Relaxed point defects in Ru3Co (P63/mmc)

Each is one defect in a periodic cell, named by the atoms that it adds and removes. Nearby atoms may have rearranged, and its site needn't be the most stable one. Unless it was free, the lattice is the bulk crystal's, which may come from another functional.

One Co vacancy (Co15Ru48, net moment 1.2 μB), relaxed in r2SCAN:
63
Lattice="5.3083 0 8.3695 -5.3083 0 8.3695 -5.3083 -9.1986 0" pbc="T T T"
Co -2.651 -7.666 3.14
Ru -5.308 -7.595 3.107
Ru -4.039 -5.397 3.111
Ru -1.293 -5.376 3.141
Co 0 -3.071 3.147
Ru -2.646 -3.029 3.138
Ru -1.355 -0.787 3.137
Ru 1.355 -0.787 3.137
Ru -6.663 -8.41 5.217
Ru -3.954 -8.41 5.217
Ru -2.654 -6.168 5.231
Co -5.308 -6.132 5.227
Ru -4.015 -3.826 5.218
Ru -1.293 -3.826 5.244
Ru 0 -1.574 5.23
Co -2.654 -1.529 5.231
Co -7.96 -7.666 7.322
Co -2.657 -7.666 7.322
Ru -5.308 -7.629 7.317
Ru -6.601 -5.376 7.321
Ru -4.016 -5.376 7.321
Co -5.308 -3.071 7.315
Co 0 -3.069 7.331
Ru -2.663 -3.029 7.324
Ru 2.663 -3.029 7.324
Ru -3.953 -0.787 7.325
Ru -1.357 -0.779 7.317
Ru 1.357 -0.779 7.317
Ru 3.953 -0.787 7.325
Ru 0 -7.595 7.355
Ru -1.269 -5.397 7.35
Ru 1.269 -5.397 7.35
Ru -9.255 -8.42 9.416
Ru -6.668 -8.419 9.416
Ru -3.949 -8.419 9.416
Ru -1.361 -8.42 9.416
Ru -7.956 -6.17 9.416
Ru -2.66 -6.17 9.416
Co -5.308 -6.129 9.416
Ru -6.601 -3.816 9.416
Ru -4.015 -3.816 9.416
Ru -1.297 -3.816 9.416
Ru 1.297 -3.816 9.416
Ru -5.308 -1.574 9.416
Ru 0 -1.569 9.416
Co -2.651 -1.529 9.416
Co 2.651 -1.529 9.416
Co -2.657 -7.666 11.51
Ru -5.308 -7.629 11.514
Ru -4.016 -5.376 11.51
Ru -1.269 -5.397 11.481
Co 0 -3.069 11.5
Ru -2.663 -3.029 11.507
Ru -1.357 -0.779 11.515
Ru 1.357 -0.779 11.515
Ru -6.663 -8.41 13.614
Ru -3.954 -8.41 13.614
Ru -2.654 -6.168 13.6
Co -5.308 -6.132 13.605
Ru -4.015 -3.826 13.614
Ru -1.293 -3.826 13.587
Ru 0 -1.574 13.601
Co -2.654 -1.529 13.6

One Ru vacancy (Co16Ru47, net moment 0.7 μB), relaxed in r2SCAN:
63
Lattice="5.3083 0 8.3695 -5.3083 0 8.3695 -5.3083 -9.1986 0" pbc="T T T"
Ru -5.29 -7.618 3.126
Ru -3.972 -5.393 3.107
Ru -1.336 -5.393 3.107
Co 0.008 -3.065 3.14
Ru -2.654 -3.024 3.129
Ru -1.358 -0.778 3.132
Ru 1.363 -0.774 3.141
Co -2.654 -7.653 3.163
Ru -6.666 -8.421 5.221
Ru -3.951 -8.421 5.241
Ru -2.654 -6.172 5.214
Co -5.308 -6.131 5.231
Ru -4.018 -3.835 5.211
Ru -1.29 -3.835 5.211
Ru 0 -1.572 5.231
Co -2.654 -1.528 5.231
Co -7.962 -7.653 7.299
Co -2.654 -7.664 7.324
Ru -5.327 -7.618 7.336
Ru 0.018 -7.618 7.336
Ru -4.008 -5.383 7.318
Ru -1.3 -5.383 7.318
Co -5.3 -3.065 7.322
Co -0.008 -3.065 7.322
Ru -2.654 -3.031 7.303
Ru 2.654 -3.024 7.332
Ru -3.945 -0.774 7.32
Ru -1.363 -0.774 7.32
Ru 1.358 -0.778 7.33
Ru 3.951 -0.778 7.33
Ru -6.644 -5.393 7.354
Ru 1.336 -5.393 7.354
Ru -9.223 -8.37 9.416
Ru -6.702 -8.37 9.416
Ru -3.955 -8.41 9.416
Ru -1.353 -8.41 9.416
Ru -2.654 -6.17 9.416
Co -5.283 -6.122 9.416
Co -0.025 -6.122 9.416
Ru -6.618 -3.852 9.416
Ru 1.31 -3.852 9.416
Ru -4.008 -3.825 9.416
Ru -1.3 -3.825 9.416
Ru -5.289 -1.567 9.416
Ru -0.019 -1.567 9.416
Co -2.654 -1.541 9.416
Co 2.654 -1.527 9.416
Co -2.654 -7.664 11.507
Ru -5.327 -7.618 11.496
Ru -4.008 -5.383 11.513
Ru -1.3 -5.383 11.513
Co -0.008 -3.065 11.51
Ru -2.654 -3.031 11.528
Ru -1.363 -0.774 11.511
Ru 1.358 -0.778 11.501
Ru -6.666 -8.421 13.61
Ru -3.951 -8.421 13.59
Ru -2.654 -6.172 13.618
Co -5.308 -6.131 13.6
Ru -4.018 -3.835 13.62
Ru -1.29 -3.835 13.62
Ru 0 -1.572 13.6
Co -2.654 -1.528 13.601
